Relaxed structures from a DFT study of gaseous WCl5(NCMe); name: (acetonitrile)pentachlorotungsten

They can include metastable forms and fragments. An ion may have rearranged or come apart. Learned potentials proposed many of the starting structures.

The neutral form of WCl5(NCMe) (2 C, 5 Cl, 3 H, 1 N and 1 W atoms, doublet), relaxed in ωB97X-D3(BJ):
12
pbc="F F F"
W 0.924 1.816 0.157
Cl 2.718 0.456 0.512
Cl -1.203 2.519 -0.256
Cl 1.321 1.72 -2.125
Cl 1.943 3.814 0.325
Cl 0.458 1.776 2.427
C -1.251 -2.456 -0.212
C -0.593 -1.165 -0.098
N -0.077 -0.152 -0.009
H -1.986 -2.416 -1.016
H -1.749 -2.692 0.729
H -0.506 -3.221 -0.435

The cation of WCl5(NCMe) (2 C, 5 Cl, 3 H, 1 N and 1 W atoms, charge +1, singlet), relaxed in ωB97X-D3(BJ):
12
pbc="F F F"
W 0.941 1.845 0.164
Cl 2.745 0.555 0.53
Cl -1.131 2.607 -0.252
Cl 1.232 1.552 -2.045
Cl 1.931 3.786 0.333
Cl 0.38 1.61 2.328
C -1.241 -2.432 -0.216
C -0.583 -1.144 -0.098
N -0.067 -0.129 -0.006
H -1.982 -2.383 -1.016
H -1.731 -2.672 0.729
H -0.495 -3.195 -0.45

The anion of WCl5(NCMe) (2 C, 5 Cl, 3 H, 1 N and 1 W atoms, charge -1, triplet), relaxed in ωB97X-D3(BJ):
12
pbc="F F F"
W 0.889 1.755 0.16
Cl 2.883 0.538 0.53
Cl -1.232 2.723 -0.229
Cl 1.244 1.612 -2.174
Cl 1.964 3.843 0.327
Cl 0.412 1.654 2.473
C -1.248 -2.46 -0.223
C -0.597 -1.164 -0.098
N -0.085 -0.149 -0.001
H -1.901 -2.456 -1.097
H -1.839 -2.66 0.671
H -0.491 -3.237 -0.34

The neutral form of WCl4(NCMe) (2 C, 4 Cl, 3 H, 1 N and 1 W atoms, triplet), relaxed in ωB97X-D3(BJ):
11
pbc="F F F"
W -0.148 -2.063 -0.694
Cl -0.079 -1.147 -2.767
Cl 1.786 -2.377 0.448
Cl -2.113 -2.08 0.438
Cl -0.311 -4.235 -1.428
C 0.177 2.451 0.824
C 0.082 1.075 0.363
N 0.006 -0.005 0.001
H 1.112 2.587 1.368
H 0.154 3.122 -0.036
H -0.665 2.671 1.482

The cation of WCl4(NCMe) (2 C, 4 Cl, 3 H, 1 N and 1 W atoms, charge +1, doublet), relaxed in ωB97X-D3(BJ):
11
pbc="F F F"
W -0.149 -2.098 -0.654
Cl -0.063 -1.19 -2.667
Cl 1.802 -2.343 0.341
Cl -2.131 -2.035 0.307
Cl -0.308 -4.194 -1.362
C 0.173 2.45 0.817
C 0.08 1.066 0.392
N 0.006 -0.026 0.058
H 1.129 2.604 1.322
H 0.108 3.099 -0.058
H -0.646 2.669 1.504

The anion of WCl4(NCMe) (2 C, 4 Cl, 3 H, 1 N and 1 W atoms, charge -1, quartet), relaxed in ωB97X-D3(BJ):
11
pbc="F F F"
W -0.021 -1.978 -0.837
Cl -1.504 -1.072 -2.513
Cl 1.96 -2.358 0.49
Cl -1.62 -2.38 0.834
Cl 0.436 -3.866 -2.173
C 0.143 2.4 0.88
C 0.09 1.047 0.345
N 0.05 -0.017 -0.075
H 0.292 3.114 0.068
H -0.794 2.628 1.391
H 0.968 2.482 1.589
